Relaxed structures: P63/mmc Ti3Al(0001) on Fm-3m GeTe(100)

3 cells of Ti3Al(0001) on 5 of GeTe(100), with [11-20] along [001]; the film is strained by +3.6% and −0.4% in the plane and −0.8% along its normal. The learned potential PET-MAD placed the film on the substrate, for up to three pairs of terminations. DFT then relaxed up to 6 Å on each side of the interface, with the rest of the substrate held and the rest of the film rigid, and the same atoms of each slab alone.

The interface (15 Al, 40 Ge, 40 Te and 45 Ti atoms), relaxed in r2SCAN+rVV10:
140
Lattice="4.2036 4.2036 0 -12.6107 8.4071 0 0 0 46.08" pbc="T T F"
Te -4.203 4.084 6.835
Te 0.001 4.084 6.835
Te -8.406 8.287 6.835
Te -4.203 8.287 6.835
Te -8.406 12.491 6.835
Ge -2.101 2.268 7.007
Ge 2.103 2.268 7.007
Ge -6.304 6.472 7.007
Ge -2.101 6.472 7.007
Ge -6.304 10.676 7.007
Ge -0.004 0.091 9.669
Ge -4.208 4.295 9.669
Ge -0.004 4.295 9.669
Ge -8.411 8.499 9.669
Ge -4.208 8.499 9.669
Te -2.101 2.001 9.789
Te -6.305 6.205 9.789
Te -2.101 6.205 9.789
Te -10.508 10.408 9.789
Te -6.305 10.408 9.789
Te 0 0 12.812
Ge -2.102 2.102 12.812
Ge 2.102 2.102 12.812
Te -4.204 4.204 12.812
Te 0 4.204 12.812
Ge -6.305 6.305 12.812
Ge -2.102 6.305 12.812
Te -8.407 8.407 12.812
Te -4.204 8.407 12.812
Ge -6.305 10.509 12.812
Ge 0 0 15.784
Te -2.102 2.102 15.784
Te 2.102 2.102 15.784
Ge -4.204 4.204 15.784
Ge 0 4.204 15.784
Te -6.305 6.305 15.784
Te -2.102 6.305 15.784
Ge -8.407 8.407 15.784
Ge -4.204 8.407 15.784
Te -6.305 10.509 15.784
Te 0 0 18.756
Ge -2.102 2.102 18.756
Ge 2.102 2.102 18.756
Te -4.204 4.204 18.756
Te 0 4.204 18.756
Ge -6.305 6.305 18.756
Ge -2.102 6.305 18.756
Te -8.407 8.407 18.756
Te -4.204 8.407 18.756
Ge -6.305 10.509 18.756
Ge 0 0 21.729
Te -2.102 2.102 21.729
Te 2.102 2.102 21.729
Ge -4.204 4.204 21.729
Ge 0 4.204 21.729
Te -6.305 6.305 21.729
Te -2.102 6.305 21.729
Ge -8.407 8.407 21.729
Ge -4.204 8.407 21.729
Te -6.305 10.509 21.729
Ge 2.201 2.34 24.521
Ge -6.203 6.479 24.517
Te -8.331 8.509 24.542
Te 0.053 4.199 24.585
Ge -2.12 6.541 24.551
Te -12.553 8.448 24.611
Te -4.229 8.446 24.583
Te -4.266 4.223 24.683
Ge -6.096 10.998 25.165
Ge -1.853 2.4 25.452
Te 1.448 1.801 27.815
Te -6.864 6.606 27.805
Te -2.934 6.749 27.814
Ge -9.949 7.349 27.817
Ge -1.21 0.961 27.885
Ge -4.888 4.576 27.911
Te 0.149 5.436 27.945
Ge -4.911 8.906 27.913
Te -8.039 10.072 27.913
Ge -1.959 3.489 27.981
Ti 2.361 3.411 29.956
Ti -1.094 7.032 30.036
Ti -6.661 8.453 30.014
Ti -9.546 9.073 30.044
Ti -3.258 4.855 30.063
Ti -8.771 6.321 30.067
Ti 0.224 1.397 30.17
Ti -2.525 2.07 30.161
Al -5.981 5.591 30.236
Ti -3.934 7.723 30.191
Al -0.487 4.175 30.262
Al -7.435 11.258 30.253
Ti -1.642 5.441 32.347
Ti -7.224 6.839 32.338
Ti -0.936 2.635 32.42
Al -3.729 3.287 32.374
Ti 3.906 3.978 32.359
Ti 1.152 4.642 32.365
Ti -4.452 6.088 32.392
Ti -10.079 7.5 32.374
Ti -2.291 8.244 32.376
Al -5.129 8.92 32.381
Ti -7.94 9.605 32.357
Al -10.718 10.278 32.361
Ti 0.318 1.427 34.667
Ti -2.538 2.102 34.666
Ti 2.341 3.46 34.667
Al -0.458 4.224 34.666
Ti -3.263 4.861 34.667
Al -6.063 5.625 34.666
Ti -8.868 6.262 34.667
Ti -1.083 7.031 34.667
Ti -3.939 7.707 34.666
Ti -6.688 8.432 34.667
Ti -9.544 9.108 34.666
Al -7.464 11.23 34.666
Al -3.717 3.285 36.927
Al -5.119 8.89 36.927
Al -10.723 10.291 36.927
Ti -0.915 2.647 36.986
Ti 3.957 4.019 36.999
Ti 1.121 4.684 36.987
Ti -1.648 5.421 36.999
Ti -4.484 6.085 36.987
Ti -7.252 6.822 36.999
Ti -10.089 7.487 36.987
Ti -2.316 8.252 36.986
Ti -7.921 9.653 36.986
Ti 0.376 1.439 39.185
Ti -2.598 2.156 39.184
Ti 2.321 3.382 39.189
Ti -3.284 4.783 39.189
Ti -8.889 6.184 39.189
Ti -1.025 7.044 39.185
Ti -3.999 7.761 39.184
Ti -6.63 8.445 39.185
Ti -9.603 9.162 39.184
Al -0.451 4.212 39.291
Al -6.055 5.613 39.291
Al -7.457 11.218 39.291

The strained slab of P63/mmc Ti3Al(0001) alone (15 Al and 45 Ti atoms), relaxed in r2SCAN+rVV10:
60
Lattice="4.2036 4.2036 0 -12.6107 8.4071 0 0 0 22.4" pbc="T T F"
Al -0.43 4.215 6.581
Al -6.035 5.616 6.58
Al -7.437 11.22 6.58
Ti 0.38 1.437 6.7
Ti -2.532 2.115 6.731
Ti 2.348 3.403 6.699
Ti -3.257 4.804 6.699
Ti -8.862 6.205 6.699
Ti -1.02 7.042 6.7
Ti -3.933 7.72 6.731
Ti -6.625 8.443 6.701
Ti -9.539 9.121 6.73
Ti -0.891 2.65 8.872
Al -3.698 3.28 8.943
Ti 3.965 4.023 8.866
Ti 1.133 4.676 8.872
Ti -1.64 5.424 8.866
Ti -4.472 6.077 8.871
Ti -7.245 6.825 8.866
Ti -10.077 7.478 8.871
Ti -2.292 8.255 8.872
Al -5.099 8.885 8.943
Ti -7.897 9.656 8.872
Al -10.704 10.286 8.942
Ti 0.34 1.42 11.199
Ti -2.516 2.096 11.198
Ti 2.363 3.454 11.2
Al -0.437 4.217 11.199
Ti -3.242 4.855 11.2
Al -6.041 5.619 11.199
Ti -8.847 6.256 11.2
Ti -1.061 7.025 11.199
Ti -3.917 7.701 11.198
Ti -6.666 8.426 11.199
Ti -9.522 9.102 11.198
Al -7.442 11.223 11.199
Ti -0.893 2.641 13.519
Al -3.696 3.279 13.46
Ti 3.979 4.013 13.531
Ti 1.142 4.678 13.52
Ti -1.626 5.414 13.531
Ti -4.463 6.079 13.52
Ti -7.231 6.816 13.531
Ti -10.068 7.48 13.52
Ti -2.294 8.246 13.519
Al -5.097 8.884 13.46
Ti -7.899 9.647 13.519
Al -10.702 10.285 13.46
Ti 0.398 1.433 15.718
Ti -2.576 2.15 15.717
Ti 2.342 3.376 15.722
Ti -3.263 4.777 15.722
Ti -8.867 6.178 15.722
Ti -1.004 7.038 15.718
Ti -3.977 7.755 15.717
Ti -6.609 8.439 15.718
Ti -9.582 9.156 15.717
Al -0.429 4.206 15.824
Al -6.034 5.607 15.824
Al -7.435 11.212 15.824
